Relaxed structures: Fm-3m Mg2Si(111) on R3m KBrO3(11-20)

5 cells of Mg2Si(111) on 3 of KBrO3(11-20), with [10-1] along [1-10-1]; the film is strained by −1.8% and −4.0% in the plane and +1.6% along its normal. The learned potential PET-MAD placed the film on the substrate, for up to three pairs of terminations. DFT then relaxed up to 6 Å on each side of the interface, with the rest of the substrate held and the rest of the film rigid, and the same atoms of each slab alone.

The interface (21 Br, 21 K, 70 Mg, 63 O and 35 Si atoms), relaxed in r2SCAN+rVV10:
210
Lattice="4.3237 0 0 1.761 18.8742 0 0 0 60.48" pbc="T T F"
O 2.73 4.865 7.269
O 3.317 11.157 7.269
O 3.904 17.448 7.269
Br 2.545 3.468 8.148
Br 3.132 9.759 8.148
Br 3.719 16.051 8.148
O 4.062 2.798 8.269
O 4.649 9.089 8.269
O 5.236 15.38 8.269
K 4.837 6.282 8.449
K 5.424 12.574 8.449
K 6.011 18.865 8.449
O 2.23 4.045 9.679
O 2.817 10.336 9.679
O 3.404 16.628 9.679
O 1.993 1.011 9.983
O 2.58 7.302 9.983
O 3.167 13.594 9.983
K 4.503 3.009 11.25
O 4.341 5.88 11.293
Br 2.72 6.272 11.289
K 5.09 9.3 11.25
O 4.928 12.171 11.293
Br 3.307 12.563 11.289
K 5.677 15.592 11.25
O 5.515 18.462 11.293
Br 3.894 18.855 11.289
O 1.963 0.98 12.612
O 2.55 7.272 12.612
O 3.137 13.563 12.612
O 2.257 4.126 12.932
O 2.844 10.417 12.932
O 3.431 16.709 12.932
O 4.053 2.724 14.248
Br 2.423 3.104 14.248
K 4.798 6.147 14.248
O 4.64 9.015 14.248
Br 3.01 9.396 14.248
K 5.385 12.439 14.248
O 5.227 15.307 14.248
Br 3.597 15.687 14.248
K 5.972 18.73 14.248
O 2.257 4.126 15.564
O 2.844 10.417 15.564
O 3.431 16.709 15.564
O 1.963 0.98 15.884
O 2.55 7.272 15.884
O 3.137 13.563 15.884
K 4.505 3.002 17.2
O 4.347 5.87 17.2
Br 2.717 6.25 17.2
K 5.092 9.293 17.2
O 4.934 12.161 17.2
Br 3.304 12.541 17.2
K 5.679 15.584 17.2
O 5.521 18.452 17.2
Br 3.891 18.833 17.2
O 1.963 0.98 18.515
O 2.55 7.272 18.515
O 3.137 13.563 18.515
O 2.257 4.126 18.836
O 2.844 10.417 18.836
O 3.431 16.709 18.836
O 4.053 2.724 20.151
Br 2.423 3.104 20.151
K 4.798 6.147 20.151
O 4.64 9.015 20.151
Br 3.01 9.396 20.151
K 5.385 12.439 20.151
O 5.227 15.307 20.151
Br 3.597 15.687 20.151
K 5.972 18.73 20.151
O 2.257 4.126 21.467
O 2.844 10.417 21.467
O 3.431 16.709 21.467
O 1.963 0.98 21.787
O 2.55 7.272 21.787
O 3.137 13.563 21.787
K 5.688 15.653 23.048
O 5.54 18.423 23.04
O 4.433 6.05 23.112
K 5.049 9.202 23.128
Br 3.183 12.541 23.096
Br 3.923 18.851 23.097
Br 2.809 6.388 23.182
O 4.788 12.087 23.176
K 0.372 3.032 23.26
O 2.077 0.994 24.4
O 2.692 7.569 24.351
O 2.977 13.582 24.379
O 3.427 16.61 24.736
O 3.605 4.016 25.312
O 2.756 10.551 25.437
K 5.036 12.602 25.812
O 5.312 15.255 25.917
K 6.057 18.754 25.861
K 4.589 6.385 26.099
Br 3.772 15.812 26.138
Br 3.138 3.658 26.944
Br 2.725 10.427 27.107
O 4.002 1.923 27.156
O 2.348 5.54 27.248
O 3.961 17.11 27.206
O 4.294 9.856 27.424
O 2.769 12.118 27.439
Mg 0.238 1.832 28.968
Mg 2.284 5.592 29.121
Mg 4.253 16.948 29.205
Mg 2.291 12.946 29.269
Mg 4.45 9.241 29.395
Si 4.392 14.315 30.113
Si 2.073 18.159 30.223
Si 2.347 3.023 30.279
Si 4.454 6.758 30.315
Si 2.264 10.474 30.348
Mg 2.185 15.587 31.081
Mg 2.467 0.526 31.155
Mg 4.51 4.246 31.179
Mg 4.421 11.802 31.2
Mg 2.292 7.954 31.258
Mg 4.327 14.326 32.941
Mg 2.372 2.985 32.991
Mg 4.469 6.744 33.03
Mg 2.242 10.504 33.048
Mg 2.065 18.091 32.96
Si 2.141 15.559 33.947
Si 2.448 0.461 33.99
Si 4.522 4.237 34.005
Si 2.289 8.005 34.027
Si 4.379 11.797 33.977
Mg 0.272 1.718 34.911
Mg 2.354 5.493 34.911
Mg 4.435 9.268 34.911
Mg 2.193 13.043 34.911
Mg 4.275 16.818 34.911
Mg 2.446 0.454 36.737
Mg 4.528 4.229 36.737
Mg 2.286 8.004 36.737
Mg 4.367 11.778 36.737
Mg 2.126 15.553 36.737
Si 0.265 1.716 37.678
Si 2.346 5.491 37.678
Si 4.428 9.266 37.678
Si 2.186 13.04 37.678
Si 4.268 16.815 37.678
Mg 2.407 2.977 38.619
Mg 4.489 6.752 38.619
Mg 2.247 10.526 38.619
Mg 4.328 14.301 38.619
Mg 2.086 18.076 38.619
Mg 0.258 1.712 40.445
Mg 2.339 5.487 40.445
Mg 4.421 9.262 40.445
Mg 2.179 13.037 40.445
Mg 4.261 16.812 40.445
Si 2.4 2.974 41.386
Si 4.482 6.749 41.386
Si 2.24 10.524 41.386
Si 4.321 14.299 41.386
Si 2.079 18.073 41.386
Mg 2.461 0.46 42.327
Mg 4.542 4.235 42.327
Mg 2.3 8.01 42.327
Mg 4.382 11.785 42.327
Mg 2.14 15.56 42.327
Mg 2.393 2.971 44.152
Mg 4.474 6.745 44.152
Mg 2.232 10.52 44.152
Mg 4.314 14.295 44.152
Mg 2.072 18.07 44.152
Si 2.453 0.458 45.094
Si 4.535 4.232 45.094
Si 2.293 8.007 45.094
Si 4.375 11.782 45.094
Si 2.133 15.557 45.094
Mg 0.272 1.718 46.034
Mg 2.354 5.493 46.034
Mg 4.435 9.268 46.034
Mg 2.193 13.043 46.034
Mg 4.275 16.818 46.034
Mg 2.446 0.454 47.86
Mg 4.528 4.229 47.86
Mg 2.286 8.004 47.86
Mg 4.367 11.778 47.86
Mg 2.126 15.553 47.86
Si 0.266 1.716 48.78
Si 2.348 5.491 48.78
Si 4.429 9.266 48.78
Si 2.187 13.04 48.78
Si 4.269 16.815 48.78
Mg 2.41 2.977 49.738
Mg 4.491 6.751 49.738
Mg 2.249 10.526 49.738
Mg 4.331 14.301 49.738
Mg 2.089 18.076 49.738
Mg 0.259 1.711 51.519
Mg 2.341 5.485 51.519
Mg 4.423 9.26 51.519
Mg 2.181 13.035 51.519
Mg 4.262 16.81 51.519
Si 2.396 2.971 52.526
Si 4.478 6.746 52.526
Si 2.236 10.521 52.526
Si 4.317 14.296 52.526
Si 2.075 18.07 52.526
Mg 2.455 0.455 53.299
Mg 4.537 4.23 53.299
Mg 2.295 8.005 53.299
Mg 4.376 11.78 53.299
Mg 2.134 15.554 53.299

The strained slab of Fm-3m Mg2Si(111) alone (70 Mg and 35 Si atoms), relaxed in r2SCAN+rVV10:
105
Lattice="4.3237 0 0 1.761 18.8742 0 0 0 38.4" pbc="T T F"
Mg 0.184 1.649 7.296
Mg 2.266 5.424 7.296
Mg 4.347 9.198 7.296
Mg 2.106 12.973 7.296
Mg 4.187 16.748 7.296
Si 2.326 2.91 8.046
Si 4.408 6.685 8.045
Si 2.166 10.459 8.046
Si 4.248 14.234 8.046
Si 2.006 18.009 8.046
Mg 2.382 0.395 9.04
Mg 4.464 4.17 9.04
Mg 2.222 7.944 9.04
Mg 4.304 11.719 9.04
Mg 2.062 15.494 9.04
Mg 2.311 2.904 10.844
Mg 4.393 6.679 10.844
Mg 2.151 10.454 10.844
Mg 4.233 14.229 10.844
Mg 1.991 18.004 10.844
Si 2.373 0.391 11.791
Si 4.455 4.166 11.791
Si 2.213 7.941 11.791
Si 4.295 11.716 11.791
Si 2.053 15.491 11.791
Mg 0.193 1.653 12.726
Mg 2.275 5.428 12.726
Mg 4.356 9.203 12.726
Mg 2.114 12.978 12.726
Mg 4.196 16.753 12.726
Mg 2.367 0.389 14.552
Mg 4.449 4.163 14.552
Mg 2.207 7.938 14.552
Mg 4.288 11.713 14.552
Mg 2.046 15.488 14.552
Si 0.186 1.651 15.493
Si 2.267 5.425 15.493
Si 4.349 9.2 15.493
Si 2.107 12.975 15.493
Si 4.189 16.75 15.493
Mg 2.328 2.911 16.434
Mg 4.41 6.686 16.434
Mg 2.168 10.461 16.434
Mg 4.249 14.236 16.434
Mg 2.007 18.011 16.434
Mg 0.179 1.647 18.259
Mg 2.26 5.422 18.259
Mg 4.342 9.197 18.259
Mg 2.1 12.971 18.259
Mg 4.182 16.746 18.259
Si 2.321 2.909 19.201
Si 4.402 6.684 19.201
Si 2.16 10.459 19.201
Si 4.242 14.233 19.201
Si 2 18.008 19.201
Mg 2.382 0.395 20.142
Mg 4.463 4.17 20.142
Mg 2.221 7.945 20.142
Mg 4.303 11.719 20.142
Mg 2.061 15.494 20.142
Mg 2.314 2.905 21.967
Mg 4.395 6.68 21.967
Mg 2.153 10.455 21.967
Mg 4.235 14.23 21.967
Mg 1.993 18.005 21.967
Si 2.374 0.392 22.908
Si 4.456 4.167 22.908
Si 2.214 7.942 22.908
Si 4.296 11.717 22.908
Si 2.054 15.492 22.908
Mg 0.193 1.653 23.849
Mg 2.275 5.428 23.849
Mg 4.356 9.203 23.849
Mg 2.114 12.978 23.849
Mg 4.196 16.753 23.849
Mg 2.367 0.389 25.675
Mg 4.449 4.163 25.675
Mg 2.207 7.938 25.675
Mg 4.288 11.713 25.675
Mg 2.046 15.488 25.675
Si 0.187 1.651 26.594
Si 2.268 5.426 26.594
Si 4.35 9.2 26.594
Si 2.108 12.975 26.594
Si 4.19 16.75 26.594
Mg 2.331 2.911 27.552
Mg 4.412 6.686 27.552
Mg 2.171 10.461 27.552
Mg 4.252 14.236 27.552
Mg 2.01 18.011 27.552
Mg 0.18 1.645 29.334
Mg 2.262 5.42 29.334
Mg 4.344 9.195 29.334
Mg 2.102 12.97 29.334
Mg 4.183 16.745 29.334
Si 2.317 2.906 30.34
Si 4.399 6.681 30.34
Si 2.157 10.455 30.34
Si 4.239 14.23 30.34
Si 1.996 18.005 30.34
Mg 2.376 0.39 31.114
Mg 4.458 4.165 31.114
Mg 2.216 7.939 31.114
Mg 4.297 11.714 31.114
Mg 2.055 15.489 31.114
